Relaxed surfaces of Hf4N5 (I4/m)

Miller indices refer to the conventional cell with roughly a = 7.2 Å, c = 4.4 Å. A slab's termination, or an adsorbate's site, needn't be the most stable one. Unless it was free, the lattice is the bulk crystal's, which may come from another functional.

A (001) slab with OH added as an adsorbate (HHf16N20O), relaxed in RPBE with the first 18 atoms held:
38
Lattice="7.2308 0 0 0 7.2308 0 0 0 21.6932" pbc="T T F"
N 0 0 6.042
Hf 2.152 0.776 6.34
N 4.4 1.259 6.307
Hf 6.455 2.152 6.34
N 1.259 2.831 6.307
N 5.972 4.4 6.307
Hf 0.776 5.079 6.34
N 2.831 5.972 6.307
Hf 5.079 6.455 6.34
N 2.269 0.777 8.441
N 6.453 2.269 8.441
N 0.777 4.962 8.441
N 4.962 6.453 8.441
Hf 4.342 1.54 8.498
Hf 1.54 2.889 8.498
N 3.615 3.615 8.536
Hf 5.691 4.342 8.498
Hf 2.889 5.691 8.498
N 7.223 0.007 10.684
Hf 2.051 0.719 10.696
N 4.403 1.342 10.748
Hf 6.485 2.11 10.721
N 5.922 4.431 10.67
Hf 0.701 5.126 10.732
N 1.336 2.837 10.759
N 2.837 5.891 10.752
Hf 5.173 6.462 10.76
N 2.354 0.79 12.878
Hf 4.378 1.52 12.851
N 6.425 2.398 12.86
Hf 1.459 2.839 12.865
N 0.836 4.883 12.872
Hf 2.835 5.775 12.863
N 4.864 6.451 12.871
N 3.603 3.608 13.179
Hf 5.791 4.45 13.277
O 5.994 4.558 15.243
H 5.408 4.362 15.983

A (001) slab with OH added as an adsorbate (HHf16N20O), relaxed in RPBE with the first 18 atoms held:
38
Lattice="7.2308 0 0 0 7.2308 0 0 0 21.6932" pbc="T T F"
N 0 0 6.042
Hf 2.152 0.776 6.34
N 4.4 1.259 6.307
Hf 6.455 2.152 6.34
N 1.259 2.831 6.307
N 5.972 4.4 6.307
Hf 0.776 5.079 6.34
N 2.831 5.972 6.307
Hf 5.079 6.455 6.34
N 2.269 0.777 8.441
N 6.453 2.269 8.441
N 0.777 4.962 8.441
N 4.962 6.453 8.441
Hf 4.342 1.54 8.498
Hf 1.54 2.889 8.498
N 3.615 3.615 8.536
Hf 5.691 4.342 8.498
Hf 2.889 5.691 8.498
N 7.222 0.007 10.683
Hf 2.05 0.719 10.693
N 4.401 1.34 10.746
Hf 6.484 2.108 10.723
N 5.922 4.429 10.677
Hf 0.701 5.126 10.733
N 2.837 5.892 10.748
N 1.335 2.836 10.757
Hf 5.172 6.464 10.758
Hf 4.377 1.513 12.85
N 2.35 0.785 12.878
N 6.416 2.392 12.858
Hf 1.475 2.843 12.864
N 0.844 4.886 12.868
Hf 2.831 5.779 12.86
N 4.865 6.447 12.87
N 3.592 3.596 13.16
Hf 5.776 4.434 13.252
O 5.962 4.534 15.222
H 6.345 5.211 15.793
